Relaxed surfaces of Ca2Mg3Au9 (C222)

Miller indices refer to the conventional cell with roughly a = 5.5 Å, b = 10.1 Å, c = 10.1 Å. A slab's termination, or an adsorbate's site, needn't be the most stable one. Unless it was free, the lattice is the bulk crystal's, which may come from another functional.

A (001) slab with Au4 beyond the crystal's formula (13 Au, 2 Ca and 3 Mg atoms), relaxed in r2SCAN:
18
Lattice="5.4857 0 0 2.7428 4.9777 0 0 0 25.9074" pbc="T T F"
Au 4.114 2.489 7.584
Mg 2.743 0 7.97
Au 0 0 8.056
Au 1.371 2.489 8.144
Au 1.448 0.603 10.43
Au 6.781 4.375 10.43
Ca 4.114 2.489 10.462
Au 1.371 2.489 12.454
Au 0 0 12.954
Mg 2.743 0 12.954
Au 4.114 2.489 13.453
Ca 1.371 2.489 15.445
Au 4.038 0.603 15.478
Au 4.19 4.375 15.478
Au 4.114 2.489 17.763
Au 0 0 17.851
Mg 2.743 0 17.938
Au 1.371 2.489 18.323

A (001) slab with Au3Mg beyond the crystal's formula (12 Au, 2 Ca and 4 Mg atoms), relaxed in r2SCAN:
18
Lattice="5.4857 0 0 2.7428 4.9777 0 0 0 26.0818" pbc="T T F"
Au 1.371 2.489 7.675
Mg 2.743 0 8.062
Au 0 0 8.187
Au 4.114 2.489 8.305
Ca 1.371 2.489 10.525
Au 4.071 0.584 10.584
Au 4.158 4.394 10.584
Au 4.114 2.489 12.596
Mg 0 0 13.041
Mg 2.743 0 13.041
Au 1.371 2.489 13.486
Au 1.415 0.584 15.498
Au 6.813 4.394 15.498
Ca 4.114 2.489 15.556
Au 1.371 2.489 17.777
Au 0 0 17.894
Mg 2.743 0 18.02
Au 4.114 2.489 18.407

A (001) slab with Au7Ca2Mg beyond the crystal's formula (16 Au, 4 Ca and 4 Mg atoms), relaxed in r2SCAN:
24
Lattice="5.4857 0 0 2.7428 4.9777 0 0 0 30.0952" pbc="T T F"
Au 1.39 0.457 7.535
Au 6.838 4.52 7.535
Ca 4.114 2.489 7.619
Au 1.371 2.489 9.46
Mg 2.743 0 10.052
Au 0 0 10.16
Au 4.114 2.489 10.556
Ca 1.371 2.489 12.477
Au 4.088 0.531 12.623
Au 4.141 4.446 12.623
Au 4.114 2.489 14.615
Mg 0 0 15.048
Mg 2.743 0 15.048
Au 1.371 2.489 15.48
Au 1.398 0.531 17.472
Au 6.831 4.446 17.472
Ca 4.114 2.489 17.618
Au 1.371 2.489 19.539
Au 0 0 19.935
Mg 2.743 0 20.043
Au 4.114 2.489 20.636
Ca 1.371 2.489 22.476
Au 4.095 0.457 22.56
Au 4.133 4.52 22.56

A (001) slab with Au6Ca2Mg2 beyond the crystal's formula (15 Au, 4 Ca and 5 Mg atoms), relaxed in r2SCAN:
24
Lattice="5.4857 0 0 2.7428 4.9777 0 0 0 30.063" pbc="T T F"
Au 4.112 0.435 7.634
Ca 1.371 2.489 7.572
Au 4.116 4.543 7.634
Au 4.114 2.489 9.538
Mg 0 0 10.077
Mg 2.743 0 10.108
Au 1.371 2.489 10.475
Au 1.379 0.515 12.49
Au 6.85 4.462 12.49
Ca 4.114 2.489 12.569
Au 1.371 2.489 14.488
Au 0 0 15.031
Mg 2.743 0 15.031
Au 4.114 2.489 15.575
Ca 1.371 2.489 17.494
Au 4.107 0.515 17.573
Au 4.122 4.462 17.573
Au 4.114 2.489 19.588
Mg 0 0 19.986
Mg 2.743 0 19.955
Au 1.371 2.489 20.525
Au 1.374 0.435 22.429
Au 6.855 4.543 22.429
Ca 4.114 2.489 22.491

A (001) slab with Au6Ca2 beyond the crystal's formula (24 Au, 6 Ca and 6 Mg atoms), relaxed in r2SCAN:
36
Lattice="5.4857 0 0 0 9.9553 0 0 0 26.0818" pbc="T T F"
Ca 2.743 0 7.335
Au 1.318 2.578 7.623
Au 4.168 7.377 7.623
Mg 0 4.978 8.098
Au 0 0 8.236
Au 2.743 4.978 8.191
Au 4.093 2.512 8.356
Au 1.393 7.443 8.356
Ca 1.369 2.461 10.503
Ca 4.116 7.494 10.503
Au 4.032 0.6 10.558
Au 4.147 4.418 10.615
Au 1.339 5.538 10.615
Au 1.453 9.355 10.558
Au 4.117 2.477 12.604
Au 1.368 7.478 12.604
Mg 0 0 13.041
Mg 2.743 0 13.041
Mg 0 4.978 13.041
Mg 2.743 4.978 13.041
Au 1.368 2.477 13.478
Au 4.117 7.478 13.478
Au 1.453 0.6 15.524
Au 1.339 4.418 15.466
Au 4.147 5.538 15.466
Au 4.032 9.355 15.524
Ca 4.116 2.461 15.579
Ca 1.369 7.494 15.579
Au 1.393 2.512 17.726
Au 4.093 7.443 17.726
Au 0 0 17.845
Au 2.743 4.978 17.891
Mg 0 4.978 17.984
Au 4.168 2.578 18.459
Au 1.318 7.377 18.459
Ca 2.743 0 18.747
